Relaxed structures from a DFT study of the reaction Ge-H* + BCl3 → Ge-BCl2* + HCl (ligand exchange on a hydrogen-ended surface) on Ge(100)-(2×1), with one H on each dimer atom

They can include metastable forms and reference structures, such as a clean host or a free molecule. Learned potentials proposed many of the starting structures, and made any amorphous part.

A slab (BCl3Ge56H24), relaxed in r2SCAN+rVV10 with the first 32 atoms held:
84
Lattice="11.3135 0 0 0 11.3135 0 0 0 25" pbc="T T F"
H 3.677 0.849 6.007
H 9.331 0.846 6
H 4.808 1.98 6.007
H 10.467 1.982 6
H 0.846 3.674 6
H 6.505 3.677 6.007
H 1.982 4.811 6
H 7.637 4.808 6.007
H 3.674 6.503 6
H 9.334 6.505 6.007
H 4.811 7.639 6
H 10.465 7.637 6.007
H 0.849 9.334 6.007
H 6.503 9.331 6
H 1.98 10.465 6.007
H 7.639 10.467 6
Ge 2.828 0 6.937
Ge 8.485 0 6.937
Ge 0 2.828 6.937
Ge 5.657 2.828 6.937
Ge 2.828 5.657 6.937
Ge 8.485 5.657 6.937
Ge 0 8.485 6.937
Ge 5.657 8.485 6.937
Ge 1.414 1.414 8.352
Ge 7.071 1.414 8.352
Ge 4.243 4.243 8.352
Ge 9.899 4.243 8.352
Ge 1.414 7.071 8.352
Ge 7.071 7.071 8.352
Ge 4.243 9.899 8.352
Ge 9.899 9.899 8.352
Ge 11.289 0.022 9.759
Ge 2.808 2.849 9.759
Ge 8.506 2.807 9.754
Ge 0.024 5.633 9.759
Ge 5.634 5.681 9.759
Ge 2.849 8.464 9.754
Ge 8.463 8.507 9.76
Ge 5.678 11.292 9.759
Ge 4.243 1.413 11.088
Ge 7.067 4.237 11.081
Ge 9.9 7.069 11.084
Ge 1.418 9.903 11.082
Ge 9.892 1.415 11.251
Ge 1.415 4.241 11.256
Ge 4.241 7.078 11.25
Ge 7.071 9.899 11.257
Ge 8.486 5.649 12.443
Ge 0.006 8.484 12.443
Ge 5.66 2.823 12.45
Ge 2.833 11.309 12.45
Ge 8.47 0.012 12.718
Ge 11.311 2.82 12.708
Ge 2.837 5.659 12.708
Ge 5.643 8.499 12.717
Ge 1.493 1.33 13.995
Ge 6.974 1.492 14.026
Ge 4.326 4.163 13.996
Ge 9.809 4.304 14.001
Ge 7.108 6.963 13.991
Ge 1.351 7.16 14.001
Ge 10.004 9.86 13.993
Ge 4.162 9.994 14.026
Ge 9.057 7.909 15.099
Ge 3.342 2.314 15.249
Ge 5.1 0.554 15.287
Ge 7.954 3.348 15.279
Ge 6.183 5.105 15.283
Ge 10.821 6.147 15.251
Ge 2.306 9.015 15.278
Ge 0.551 10.786 15.282
H 8.631 8.328 16.629
H 5.433 0.223 16.741
H 2.95 2.705 16.683
H 8.343 2.978 16.718
H 5.799 5.494 16.715
H 11.133 5.835 16.722
H 2.674 8.627 16.718
H 0.166 11.169 16.715
Cl 6.151 8.647 17.138
Cl 8.315 10.802 17.156
B 7.851 9.102 17.551
Cl 8.498 8.436 19.077

A slab (BCl3Ge56H24), relaxed in r2SCAN+rVV10 with the first 32 atoms held:
84
Lattice="11.3135 0 0 0 11.3135 0 0 0 25" pbc="T T F"
H 3.677 0.849 6.007
H 9.331 0.846 6
H 4.808 1.98 6.007
H 10.467 1.982 6
H 0.846 3.674 6
H 6.505 3.677 6.007
H 1.982 4.811 6
H 7.637 4.808 6.007
H 3.674 6.503 6
H 9.334 6.505 6.007
H 4.811 7.639 6
H 10.465 7.637 6.007
H 0.849 9.334 6.007
H 6.503 9.331 6
H 1.98 10.465 6.007
H 7.639 10.467 6
Ge 2.828 0 6.937
Ge 8.485 0 6.937
Ge 0 2.828 6.937
Ge 5.657 2.828 6.937
Ge 2.828 5.657 6.937
Ge 8.485 5.657 6.937
Ge 0 8.485 6.937
Ge 5.657 8.485 6.937
Ge 1.414 1.414 8.352
Ge 7.071 1.414 8.352
Ge 4.243 4.243 8.352
Ge 9.899 4.243 8.352
Ge 1.414 7.071 8.352
Ge 7.071 7.071 8.352
Ge 4.243 9.899 8.352
Ge 9.899 9.899 8.352
Ge 11.289 0.022 9.758
Ge 2.808 2.85 9.76
Ge 8.506 2.807 9.755
Ge 0.024 5.634 9.759
Ge 5.634 5.679 9.758
Ge 2.849 8.463 9.753
Ge 8.464 8.507 9.76
Ge 5.679 11.293 9.759
Ge 4.246 1.415 11.087
Ge 7.066 4.236 11.083
Ge 9.902 7.072 11.086
Ge 1.419 9.902 11.078
Ge 4.237 7.072 11.249
Ge 9.894 1.416 11.251
Ge 1.415 4.242 11.257
Ge 7.073 9.902 11.255
Ge 8.489 5.647 12.442
Ge 0.01 8.486 12.444
Ge 2.831 11.312 12.443
Ge 5.661 2.823 12.456
Ge 8.475 0.013 12.719
Ge -0.001 2.821 12.711
Ge 2.833 5.657 12.715
Ge 5.64 8.498 12.705
Ge 1.495 1.326 13.994
Ge 6.978 1.492 14.031
Ge 4.324 4.158 14.005
Ge 9.811 4.308 14.006
Ge 7.105 6.966 13.98
Ge 1.346 7.16 14.006
Ge 10.01 9.862 13.992
Ge 4.155 9.988 14.012
Ge 9.052 7.917 15.097
Ge 5.106 0.534 15.284
Ge 3.346 2.299 15.257
Ge 7.955 3.353 15.283
Ge 6.183 5.112 15.282
Ge 10.811 6.156 15.257
Ge 2.302 9.018 15.28
Ge 0.551 10.791 15.288
H 8.625 8.343 16.608
H 5.444 0.161 16.731
H 2.956 2.684 16.693
H 8.341 2.987 16.724
H 5.805 5.52 16.713
H 11.122 5.843 16.726
H 2.685 8.632 16.716
H 0.176 11.196 16.715
Cl 8.398 10.85 17.112
B 8.639 9.189 17.781
Cl 10.265 8.846 18.454
Cl 7.23 8.475 18.622

A slab (BCl3Ge56H24), relaxed in r2SCAN+rVV10 with the first 32 atoms held:
84
Lattice="11.3135 0 0 0 11.3135 0 0 0 25" pbc="T T F"
H 3.677 0.849 6.007
H 9.331 0.846 6
H 4.808 1.98 6.007
H 10.467 1.982 6
H 0.846 3.674 6
H 6.505 3.677 6.007
H 1.982 4.811 6
H 7.637 4.808 6.007
H 3.674 6.503 6
H 9.334 6.505 6.007
H 4.811 7.639 6
H 10.465 7.637 6.007
H 0.849 9.334 6.007
H 6.503 9.331 6
H 1.98 10.465 6.007
H 7.639 10.467 6
Ge 2.828 0 6.937
Ge 8.485 0 6.937
Ge 0 2.828 6.937
Ge 5.657 2.828 6.937
Ge 2.828 5.657 6.937
Ge 8.485 5.657 6.937
Ge 0 8.485 6.937
Ge 5.657 8.485 6.937
Ge 1.414 1.414 8.352
Ge 7.071 1.414 8.352
Ge 4.243 4.243 8.352
Ge 9.899 4.243 8.352
Ge 1.414 7.071 8.352
Ge 7.071 7.071 8.352
Ge 4.243 9.899 8.352
Ge 9.899 9.899 8.352
Ge 11.291 0.021 9.757
Ge 2.807 2.85 9.76
Ge 8.508 2.807 9.755
Ge 0.022 5.635 9.761
Ge 5.634 5.68 9.757
Ge 2.85 8.463 9.755
Ge 8.463 8.508 9.76
Ge 5.679 11.292 9.758
Ge 4.244 1.412 11.086
Ge 7.067 4.239 11.079
Ge 9.899 7.072 11.089
Ge 1.419 9.902 11.082
Ge 9.899 1.415 11.249
Ge 1.415 4.244 11.257
Ge 4.24 7.071 11.25
Ge 7.07 9.899 11.256
Ge 5.658 2.826 12.447
Ge 8.486 5.646 12.444
Ge 0.01 8.484 12.448
Ge 2.833 11.311 12.449
Ge 8.477 0.013 12.711
Ge 0.001 2.822 12.711
Ge 2.835 5.657 12.715
Ge 5.642 8.494 12.713
Ge 1.5 1.33 13.999
Ge 6.985 1.501 14.015
Ge 4.329 4.158 14.002
Ge 9.813 4.308 14.001
Ge 7.11 6.963 13.991
Ge 1.347 7.158 14.009
Ge 10.005 9.861 13.995
Ge 4.155 9.984 14.02
Ge 9.061 7.908 15.11
Ge 5.124 0.535 15.276
Ge 3.357 2.299 15.261
Ge 7.957 3.356 15.281
Ge 6.181 5.108 15.287
Ge 10.818 6.148 15.254
Ge 2.296 9.018 15.289
Ge 0.546 10.797 15.288
H 8.667 8.302 16.627
H 5.5 0.166 16.718
H 2.972 2.683 16.698
H 8.345 2.979 16.717
H 5.781 5.503 16.714
H 11.135 5.818 16.715
H 2.672 8.632 16.726
H 0.152 11.211 16.709
B 8.842 8.253 18.076
Cl 10.59 8.615 18.284
Cl 8.332 6.574 18.45
Cl 7.695 9.566 18.481

A slab (BCl3Ge56H24), relaxed in r2SCAN+rVV10 with the first 32 atoms held:
84
Lattice="11.3135 0 0 0 11.3135 0 0 0 25" pbc="T T F"
H 3.677 0.848 6.007
H 9.331 0.846 6
H 4.808 1.98 6.007
H 10.467 1.982 6
H 0.846 3.674 6
H 6.505 3.677 6.007
H 1.982 4.811 6
H 7.637 4.808 6.007
H 3.674 6.503 6
H 9.334 6.505 6.007
H 4.811 7.639 6
H 10.465 7.637 6.007
H 0.848 9.334 6.007
H 6.503 9.331 6
H 1.98 10.465 6.007
H 7.639 10.467 6
Ge 2.828 0 6.937
Ge 8.485 0 6.937
Ge 0 2.828 6.937
Ge 5.657 2.828 6.937
Ge 2.828 5.657 6.937
Ge 8.485 5.657 6.937
Ge 0 8.485 6.937
Ge 5.657 8.485 6.937
Ge 1.414 1.414 8.352
Ge 7.071 1.414 8.352
Ge 4.243 4.243 8.352
Ge 9.899 4.243 8.352
Ge 1.414 7.071 8.352
Ge 7.071 7.071 8.352
Ge 4.243 9.899 8.352
Ge 9.899 9.899 8.352
Ge 11.292 0.022 9.758
Ge 2.807 2.85 9.758
Ge 8.507 2.808 9.757
Ge 0.021 5.635 9.758
Ge 5.635 5.681 9.758
Ge 2.852 8.463 9.757
Ge 8.461 8.507 9.758
Ge 5.678 11.29 9.758
Ge 4.242 1.412 11.084
Ge 7.071 4.244 11.083
Ge 9.896 7.07 11.084
Ge 1.419 9.901 11.082
Ge 9.898 1.415 11.251
Ge 1.415 4.244 11.252
Ge 4.245 7.075 11.256
Ge 7.067 9.896 11.256
Ge 5.657 2.828 12.44
Ge 0.002 8.484 12.436
Ge 8.481 5.658 12.45
Ge 2.831 11.311 12.451
Ge 8.481 0 12.707
Ge 0 2.829 12.709
Ge 2.832 5.658 12.71
Ge 5.654 8.486 12.727
Ge 1.495 1.335 14
Ge 6.986 1.495 13.998
Ge 4.328 4.161 13.996
Ge 9.818 4.323 14
Ge 7.148 6.984 14.018
Ge 1.334 7.155 13.995
Ge 9.984 9.821 13.987
Ge 4.16 9.986 14.021
Ge 9.032 7.951 15.239
Ge 5.124 0.546 15.269
Ge 3.356 2.305 15.256
Ge 7.958 3.351 15.257
Ge 6.19 5.108 15.269
Ge 10.79 6.184 15.255
Ge 2.281 9.021 15.262
Ge 0.522 10.788 15.256
H 5.506 0.201 16.716
H 2.978 2.687 16.697
H 8.338 2.97 16.699
H 5.807 5.451 16.715
H 11.162 5.818 16.702
H 8.697 8.35 16.687
H 2.624 8.639 16.711
H 0.137 11.16 16.698
Cl 5.546 8.465 17.403
B 6.895 8.483 18.508
Cl 7.592 10.001 18.995
Cl 7.495 6.987 19.165

A slab (BCl2Ge56H23), relaxed in r2SCAN+rVV10 with the first 32 atoms held:
82
Lattice="11.3135 0 0 0 11.3135 0 0 0 25" pbc="T T F"
H 3.677 0.849 6.007
H 9.331 0.846 6
H 4.808 1.98 6.007
H 10.467 1.982 6
H 0.846 3.674 6
H 6.505 3.677 6.007
H 1.982 4.811 6
H 7.637 4.808 6.007
H 3.674 6.503 6
H 9.334 6.505 6.007
H 4.811 7.639 6
H 10.465 7.637 6.007
H 0.849 9.334 6.007
H 6.503 9.331 6
H 1.98 10.465 6.007
H 7.639 10.467 6
Ge 2.828 0 6.937
Ge 8.485 0 6.937
Ge 0 2.828 6.937
Ge 5.657 2.828 6.937
Ge 2.828 5.657 6.937
Ge 8.485 5.657 6.937
Ge 0 8.485 6.937
Ge 5.657 8.485 6.937
Ge 1.414 1.414 8.352
Ge 7.071 1.414 8.352
Ge 4.243 4.243 8.352
Ge 9.899 4.243 8.352
Ge 1.414 7.071 8.352
Ge 7.071 7.071 8.352
Ge 4.243 9.899 8.352
Ge 9.899 9.899 8.352
Ge 11.291 0.022 9.759
Ge 8.507 2.804 9.756
Ge 2.807 2.85 9.759
Ge 0.023 5.635 9.757
Ge 5.635 5.679 9.757
Ge 2.851 8.462 9.756
Ge 8.463 8.508 9.759
Ge 5.679 11.292 9.758
Ge 4.243 1.414 11.085
Ge 7.071 4.24 11.079
Ge 9.9 7.071 11.083
Ge 1.418 9.901 11.082
Ge 9.898 1.413 11.256
Ge 1.414 4.243 11.254
Ge 4.243 7.074 11.252
Ge 7.069 9.9 11.254
Ge 5.658 2.829 12.444
Ge 8.484 5.654 12.438
Ge 0.007 8.481 12.442
Ge 2.832 11.311 12.448
Ge 8.481 0 12.719
Ge 11.311 2.829 12.713
Ge 2.831 5.658 12.71
Ge 5.652 8.489 12.713
Ge 1.493 1.33 13.998
Ge 6.987 1.501 14.008
Ge 4.326 4.163 14
Ge 9.815 4.329 14.001
Ge 7.151 6.989 13.986
Ge 1.341 7.159 14.002
Ge 9.988 9.813 13.998
Ge 4.163 9.985 14.014
Ge 5.12 0.544 15.267
Ge 3.353 2.303 15.255
Ge 7.952 3.367 15.263
Ge 6.187 5.133 15.258
Ge 10.791 6.191 15.254
Ge 9.006 7.938 15.261
Ge 2.299 9.02 15.271
Ge 0.531 10.783 15.267
H 5.487 0.19 16.716
H 2.973 2.684 16.696
H 8.331 2.99 16.705
H 5.809 5.514 16.7
H 11.156 5.819 16.702
H 2.674 8.637 16.712
H 0.156 11.178 16.705
B 8.507 8.54 17.149
Cl 6.833 8.826 17.568
Cl 9.747 8.822 18.347

A slab (BCl2Ge56H23), relaxed in r2SCAN+rVV10 with the first 32 atoms held:
82
Lattice="11.3135 0 0 0 11.3135 0 0 0 25" pbc="T T F"
H 3.677 0.849 6.007
H 9.331 0.846 6
H 4.808 1.98 6.007
H 10.467 1.982 6
H 0.846 3.674 6
H 6.505 3.677 6.007
H 1.982 4.811 6
H 7.637 4.808 6.007
H 3.674 6.503 6
H 9.334 6.505 6.007
H 4.811 7.639 6
H 10.465 7.637 6.007
H 0.849 9.334 6.007
H 6.503 9.331 6
H 1.98 10.465 6.007
H 7.639 10.467 6
Ge 2.828 0 6.937
Ge 8.485 0 6.937
Ge 0 2.828 6.937
Ge 5.657 2.828 6.937
Ge 2.828 5.657 6.937
Ge 8.485 5.657 6.937
Ge 0 8.485 6.937
Ge 5.657 8.485 6.937
Ge 1.414 1.414 8.352
Ge 7.071 1.414 8.352
Ge 4.243 4.243 8.352
Ge 9.899 4.243 8.352
Ge 1.414 7.071 8.352
Ge 7.071 7.071 8.352
Ge 4.243 9.899 8.352
Ge 9.899 9.899 8.352
Ge 11.291 0.022 9.758
Ge 8.507 2.804 9.757
Ge 2.806 2.85 9.759
Ge 0.022 5.635 9.757
Ge 5.635 5.679 9.757
Ge 2.851 8.463 9.756
Ge 8.463 8.508 9.759
Ge 5.679 11.292 9.758
Ge 4.243 1.414 11.085
Ge 7.071 4.24 11.08
Ge 9.899 7.071 11.083
Ge 1.418 9.902 11.082
Ge 9.898 1.412 11.256
Ge 1.413 4.243 11.254
Ge 4.243 7.074 11.252
Ge 7.069 9.9 11.255
Ge 5.657 2.83 12.444
Ge 8.483 5.654 12.44
Ge 0.007 8.481 12.441
Ge 2.831 11.312 12.448
Ge 8.48 0 12.719
Ge 11.311 2.829 12.713
Ge 2.831 5.658 12.71
Ge 5.652 8.49 12.714
Ge 1.493 1.33 13.999
Ge 6.986 1.501 14.008
Ge 4.325 4.163 14
Ge 9.815 4.327 14.001
Ge 7.15 6.988 13.988
Ge 1.341 7.158 14.002
Ge 9.988 9.812 13.998
Ge 4.162 9.986 14.014
Ge 5.119 0.544 15.267
Ge 3.351 2.304 15.256
Ge 7.951 3.367 15.264
Ge 6.186 5.133 15.259
Ge 10.791 6.189 15.254
Ge 9.007 7.936 15.261
Ge 2.298 9.019 15.271
Ge 0.531 10.783 15.268
H 5.486 0.192 16.716
H 2.973 2.684 16.697
H 8.329 2.99 16.707
H 5.808 5.512 16.701
H 11.157 5.818 16.701
H 2.672 8.635 16.713
H 0.156 11.176 16.706
B 8.518 8.541 17.151
Cl 6.848 8.852 17.57
Cl 9.764 8.8 18.348

A slab (BCl2Ge56H23), relaxed in r2SCAN+rVV10 with the first 32 atoms held:
82
Lattice="11.3135 0 0 0 11.3135 0 0 0 25" pbc="T T F"
H 3.677 0.848 6.007
H 9.331 0.846 6
H 4.808 1.98 6.007
H 10.467 1.982 6
H 0.846 3.674 6
H 6.505 3.677 6.007
H 1.982 4.811 6
H 7.637 4.808 6.007
H 3.674 6.503 6
H 9.334 6.505 6.007
H 4.811 7.639 6
H 10.465 7.637 6.007
H 0.848 9.334 6.007
H 6.503 9.331 6
H 1.98 10.465 6.007
H 7.639 10.467 6
Ge 2.828 0 6.937
Ge 8.485 0 6.937
Ge 0 2.828 6.937
Ge 5.657 2.828 6.937
Ge 2.828 5.657 6.937
Ge 8.485 5.657 6.937
Ge 0 8.485 6.937
Ge 5.657 8.485 6.937
Ge 1.414 1.414 8.352
Ge 7.071 1.414 8.352
Ge 4.243 4.243 8.352
Ge 9.899 4.243 8.352
Ge 1.414 7.071 8.352
Ge 7.071 7.071 8.352
Ge 4.243 9.899 8.352
Ge 9.899 9.899 8.352
Ge 11.291 0.022 9.757
Ge 8.507 2.806 9.756
Ge 2.806 2.851 9.759
Ge 0.022 5.635 9.757
Ge 5.634 5.679 9.759
Ge 2.853 8.463 9.757
Ge 8.462 8.508 9.759
Ge 5.678 11.291 9.758
Ge 4.242 1.414 11.084
Ge 7.068 4.239 11.082
Ge 9.9 7.071 11.083
Ge 1.417 9.899 11.079
Ge 9.896 1.414 11.252
Ge 1.414 4.244 11.254
Ge 4.243 7.072 11.256
Ge 7.07 9.901 11.255
Ge 2.827 -0.001 12.444
Ge 5.658 2.825 12.448
Ge 8.489 5.649 12.441
Ge 0.003 8.487 12.439
Ge 8.481 0.004 12.713
Ge 11.312 2.826 12.71
Ge 2.827 5.659 12.713
Ge 5.657 8.489 12.719
Ge 1.494 1.331 14
Ge 6.985 1.495 14.013
Ge 4.327 4.164 13.997
Ge 9.812 4.317 14.002
Ge 7.158 6.982 13.997
Ge 1.328 7.156 14.001
Ge 9.982 9.82 13.987
Ge 4.155 9.983 14.007
Ge 5.113 0.537 15.266
Ge 3.353 2.305 15.255
Ge 7.95 3.359 15.269
Ge 6.186 5.126 15.266
Ge 10.779 6.18 15.255
Ge 9.032 7.965 15.26
Ge 2.289 9.019 15.263
Ge 0.524 10.784 15.258
H 5.468 0.17 16.715
H 2.973 2.684 16.696
H 8.334 2.984 16.711
H 5.79 5.5 16.704
H 11.15 5.816 16.703
H 2.667 8.64 16.706
H 0.144 11.162 16.7
B 8.424 8.465 17.146
Cl 8.156 10.142 17.568
Cl 8.117 7.224 18.337

A slab (BCl2Ge56H23), relaxed in r2SCAN+rVV10 with the first 32 atoms held:
82
Lattice="11.3135 0 0 0 11.3135 0 0 0 25" pbc="T T F"
H 3.677 0.849 6.007
H 9.331 0.846 6
H 4.808 1.98 6.007
H 10.467 1.982 6
H 0.846 3.674 6
H 6.505 3.677 6.007
H 1.982 4.811 6
H 7.637 4.808 6.007
H 3.674 6.503 6
H 9.334 6.505 6.007
H 4.811 7.639 6
H 10.465 7.637 6.007
H 0.849 9.334 6.007
H 6.503 9.331 6
H 1.98 10.465 6.007
H 7.639 10.467 6
Ge 2.828 0 6.937
Ge 8.485 0 6.937
Ge 0 2.828 6.937
Ge 5.657 2.828 6.937
Ge 2.828 5.657 6.937
Ge 8.485 5.657 6.937
Ge 0 8.485 6.937
Ge 5.657 8.485 6.937
Ge 1.414 1.414 8.352
Ge 7.071 1.414 8.352
Ge 4.243 4.243 8.352
Ge 9.899 4.243 8.352
Ge 1.414 7.071 8.352
Ge 7.071 7.071 8.352
Ge 4.243 9.899 8.352
Ge 9.899 9.899 8.352
Ge 11.291 0.022 9.759
Ge 8.507 2.804 9.756
Ge 2.806 2.85 9.759
Ge 0.022 5.635 9.757
Ge 5.635 5.679 9.758
Ge 2.85 8.462 9.756
Ge 8.463 8.508 9.759
Ge 5.679 11.292 9.757
Ge 4.243 1.414 11.084
Ge 7.071 4.24 11.08
Ge 9.9 7.071 11.083
Ge 1.418 9.902 11.082
Ge 9.898 1.413 11.256
Ge 1.413 4.244 11.254
Ge 4.242 7.074 11.252
Ge 7.069 9.901 11.254
Ge 5.657 2.829 12.444
Ge 8.483 5.654 12.439
Ge 0.007 8.482 12.442
Ge 2.833 11.312 12.447
Ge 8.481 0 12.718
Ge 11.312 2.83 12.713
Ge 2.831 5.658 12.711
Ge 5.652 8.489 12.713
Ge 1.494 1.33 13.997
Ge 6.987 1.501 14.007
Ge 4.326 4.163 14
Ge 9.815 4.329 14.003
Ge 7.15 6.988 13.987
Ge 1.341 7.161 14.003
Ge 9.988 9.814 13.998
Ge 4.163 9.986 14.013
Ge 5.121 0.543 15.267
Ge 3.353 2.302 15.255
Ge 7.951 3.367 15.263
Ge 6.186 5.133 15.259
Ge 10.789 6.194 15.255
Ge 9.002 7.941 15.261
Ge 2.298 9.022 15.271
Ge 0.532 10.786 15.267
H 5.49 0.186 16.716
H 2.973 2.682 16.697
H 8.329 2.989 16.706
H 5.808 5.511 16.7
H 11.155 5.824 16.703
H 2.674 8.64 16.713
H 0.159 11.185 16.703
B 8.501 8.547 17.147
Cl 6.822 8.779 17.581
Cl 9.744 8.892 18.327
